Relaxed structures: Fm-3m Pt(111) on R-3m Bi(01-12)

10 cells of Pt(111) on 3 of Bi(01-12), with [1-21] along [01-1-1]; the film is strained by −0.6% and −2.5% in the plane and +2.3% along its normal. The learned potential PET-MAD placed the film on the substrate, for up to three pairs of terminations. DFT then relaxed up to 6 Å on each side of the interface, with the rest of the substrate held and the rest of the film rigid, and the same atoms of each slab alone.

The interface (Bi24Pt60), relaxed in r2SCAN+rVV10:
84
Lattice="0 4.7916 0 -13.5711 0 0 0 0 38.4" pbc="T T F"
Bi -9.057 3.027 7.489
Bi -4.533 3.027 7.489
Bi -0.009 3.027 7.489
Bi -11.318 0.256 7.552
Bi -6.794 0.256 7.552
Bi -2.271 0.256 7.552
Bi -11.317 0.551 10.603
Bi -6.793 0.551 10.603
Bi -2.27 0.551 10.603
Bi -9.055 2.61 10.566
Bi -4.531 2.61 10.566
Bi -0.007 2.61 10.566
Bi -11.314 0.22 13.829
Bi -6.781 0.212 13.807
Bi -2.273 0.214 13.811
Bi -9.053 2.987 13.783
Bi -4.521 2.977 13.774
Bi -0.006 2.988 13.762
Bi -13.559 0.43 16.835
Bi -6.79 2.814 16.837
Bi -4.551 0.421 16.97
Bi -9.018 0.474 16.96
Bi -11.322 2.792 16.965
Bi -2.219 2.847 16.974
Pt -6.145 1.607 19.237
Pt -0.719 1.648 19.222
Pt -12.931 4.004 19.234
Pt -10.214 4.029 19.25
Pt -7.506 4.041 19.222
Pt -3.428 1.634 19.255
Pt -11.578 1.591 19.374
Pt -8.856 1.668 19.381
Pt -4.792 3.982 19.37
Pt -2.071 4.069 19.386
Pt -8.855 0.025 21.637
Pt -6.152 0.05 21.645
Pt -0.697 0.048 21.641
Pt -12.937 2.449 21.645
Pt -7.482 2.441 21.64
Pt -2.07 2.421 21.641
Pt -11.565 0.033 21.66
Pt -3.428 0.042 21.679
Pt -10.215 2.437 21.679
Pt -4.781 2.433 21.659
Pt -10.21 0.849 23.973
Pt -4.785 0.85 23.971
Pt -12.924 0.854 23.961
Pt -7.495 0.857 23.959
Pt -2.067 0.855 23.964
Pt -11.57 3.246 23.975
Pt -6.14 3.249 23.966
Pt -3.426 3.244 23.977
Pt -8.852 3.253 23.963
Pt -0.71 3.253 23.961
Pt -11.568 1.626 26.267
Pt -8.854 1.626 26.267
Pt -6.14 1.626 26.267
Pt -3.425 1.626 26.267
Pt -0.711 1.626 26.267
Pt -12.925 4.022 26.267
Pt -10.211 4.022 26.267
Pt -7.497 4.022 26.267
Pt -4.782 4.022 26.267
Pt -2.068 4.022 26.267
Pt -11.567 0.029 28.569
Pt -8.853 0.029 28.569
Pt -6.139 0.029 28.569
Pt -3.425 0.029 28.569
Pt -0.711 0.029 28.569
Pt -12.925 2.425 28.569
Pt -10.21 2.425 28.569
Pt -7.496 2.425 28.569
Pt -4.782 2.425 28.569
Pt -2.068 2.425 28.569
Pt -12.925 0.822 30.912
Pt -10.211 0.822 30.912
Pt -7.497 0.822 30.912
Pt -4.782 0.822 30.912
Pt -2.068 0.822 30.912
Pt -11.568 3.218 30.912
Pt -8.854 3.218 30.912
Pt -6.139 3.218 30.912
Pt -3.425 3.218 30.912
Pt -0.711 3.218 30.912

The strained slab of Fm-3m Pt(111) alone (Pt60), relaxed in r2SCAN+rVV10:
60
Lattice="0 4.7916 0 -13.5711 0 0 0 0 25.6" pbc="T T F"
Pt -11.573 1.716 7.047
Pt -8.858 1.716 7.047
Pt -6.144 1.716 7.047
Pt -3.43 1.715 7.047
Pt -0.716 1.716 7.047
Pt -12.93 4.111 7.047
Pt -10.216 4.112 7.047
Pt -7.502 4.111 7.047
Pt -4.787 4.111 7.047
Pt -2.073 4.111 7.047
Pt -11.571 0.095 9.357
Pt -8.857 0.096 9.357
Pt -6.143 0.095 9.357
Pt -3.428 0.096 9.357
Pt -0.714 0.095 9.357
Pt -12.928 2.49 9.357
Pt -10.214 2.491 9.357
Pt -7.5 2.491 9.357
Pt -4.785 2.491 9.357
Pt -2.071 2.491 9.357
Pt -12.925 0.854 11.651
Pt -10.211 0.855 11.651
Pt -7.497 0.855 11.651
Pt -4.782 0.855 11.651
Pt -2.068 0.855 11.651
Pt -11.568 3.25 11.651
Pt -8.854 3.251 11.651
Pt -6.14 3.251 11.651
Pt -3.425 3.251 11.651
Pt -0.711 3.25 11.651
Pt -11.564 1.635 13.95
Pt -8.85 1.635 13.95
Pt -6.136 1.635 13.95
Pt -3.422 1.635 13.95
Pt -0.708 1.635 13.95
Pt -12.921 4.031 13.95
Pt -10.207 4.031 13.95
Pt -7.493 4.031 13.95
Pt -4.779 4.031 13.95
Pt -2.065 4.031 13.95
Pt -11.564 0.038 16.253
Pt -8.85 0.038 16.253
Pt -6.135 0.038 16.253
Pt -3.421 0.038 16.253
Pt -0.707 0.038 16.253
Pt -12.921 2.434 16.253
Pt -10.207 2.434 16.253
Pt -7.492 2.434 16.253
Pt -4.778 2.434 16.253
Pt -2.064 2.434 16.253
Pt -12.921 0.831 18.595
Pt -10.207 0.831 18.595
Pt -7.493 0.831 18.595
Pt -4.779 0.831 18.595
Pt -2.064 0.831 18.595
Pt -11.564 3.227 18.595
Pt -8.85 3.227 18.595
Pt -6.136 3.227 18.595
Pt -3.421 3.227 18.595
Pt -0.707 3.227 18.595
